Relaxed point defects in AlRuO4 (P21/c)

Each is one defect in a periodic cell, named by the atoms that it adds and removes. Nearby atoms may have rearranged, and its site needn't be the most stable one. Unless it was free, the lattice is the bulk crystal's, which may come from another functional.

One interstitial Be atom (Al16BeO64Ru16), relaxed in r2SCAN with the lattice free:
97
Lattice="-2.1601 8.9905 4.895 0.0148 17.9927 -0.015 -15.0345 17.9722 9.812" pbc="T T T"
Al 0.01 13.486 -0.008
Al -0.074 17.957 0.082
O -1.128 12.142 0.738
O -1.129 3.128 0.769
O -1.132 7.586 0.765
O -1.125 16.6 0.77
O -2.615 5.867 1.735
O -2.618 10.408 1.742
O -2.588 14.868 1.727
O -2.577 19.367 1.73
Al -1.075 6.603 2.435
Al -1.101 11.371 2.418
Ru -3.767 13.5 2.456
Ru -3.737 17.979 2.456
O -4.865 7.595 3.182
O -2.068 8.156 3.208
O -2.204 12.61 3.223
O -2.203 17.092 3.215
O -2.199 21.596 3.196
O -6.355 10.344 4.148
O -3.665 9.842 4.198
O -3.674 14.345 4.175
O -3.672 18.832 4.186
O -3.662 23.335 4.167
Ru -4.823 11.222 4.906
Al -7.489 13.5 4.89
Ru -4.847 15.747 4.902
Al -7.521 17.975 4.913
Ru -4.845 20.224 4.896
Ru -4.829 24.707 4.887
Al -7.466 26.964 4.902
O -6.004 12.615 5.629
O -6.007 17.128 5.604
O -8.646 21.134 5.649
O -5.997 21.62 5.618
O -5.975 26.1 5.63
O -8.642 12.115 5.667
O -8.65 16.608 5.659
O -8.644 25.609 5.662
O -7.465 14.361 6.59
O -10.102 14.847 6.63
O -7.497 18.871 6.567
O -10.099 19.373 6.621
O -7.457 23.367 6.583
O -10.094 23.846 6.623
O -7.436 27.856 6.591
O -10.079 28.338 6.621
Al -8.572 15.717 7.343
Ru -11.145 17.982 7.343
Ru -5.941 18.004 7.335
Al -8.566 20.237 7.348
Ru -11.235 31.442 7.329
Ru -5.91 31.455 7.333
Ru -11.266 22.467 7.364
Al -8.581 24.725 7.353
Ru -11.258 26.965 7.364
Al -8.57 29.196 7.353
O -9.651 17.064 8.146
O -7.064 21.091 8.075
O -9.715 21.575 8.111
O -7.072 25.585 8.067
O -9.727 26.077 8.104
O -7.069 30.074 8.062
O -9.709 30.571 8.097
O -8.542 23.839 9.031
O -8.534 28.33 9.039
O -11.173 32.36 9.041
O -8.517 32.82 9.029
O -11.117 18.839 9.098
O -11.182 23.321 9.074
O -11.183 27.837 9.072
O -13.899 28.334 9.078
Ru -12.281 20.201 9.808
Al -15.03 22.456 9.811
Ru -12.358 24.722 9.807
Al -15.03 26.949 9.824
Ru -12.344 29.233 9.793
Al -9.666 31.472 9.787
Ru -12.344 33.709 9.825
O -13.507 21.568 10.52
O -13.504 26.101 10.524
O -13.508 30.601 10.525
O -13.525 35.08 10.541
O -14.962 23.332 11.492
O -14.968 32.335 11.504
O -14.966 36.856 11.507
O -15.12 27.76 11.555
Al -16.109 33.697 12.265
Al -16.106 38.208 12.261
Be -15.759 26.978 12.822
O -14.677 25.698 12.99
O -14.581 30.053 12.971
O -14.589 34.57 12.971
O -14.583 39.072 12.967
O -16.003 28.193 13.862
O -16.034 41.799 13.939
O -16.052 32.816 13.952
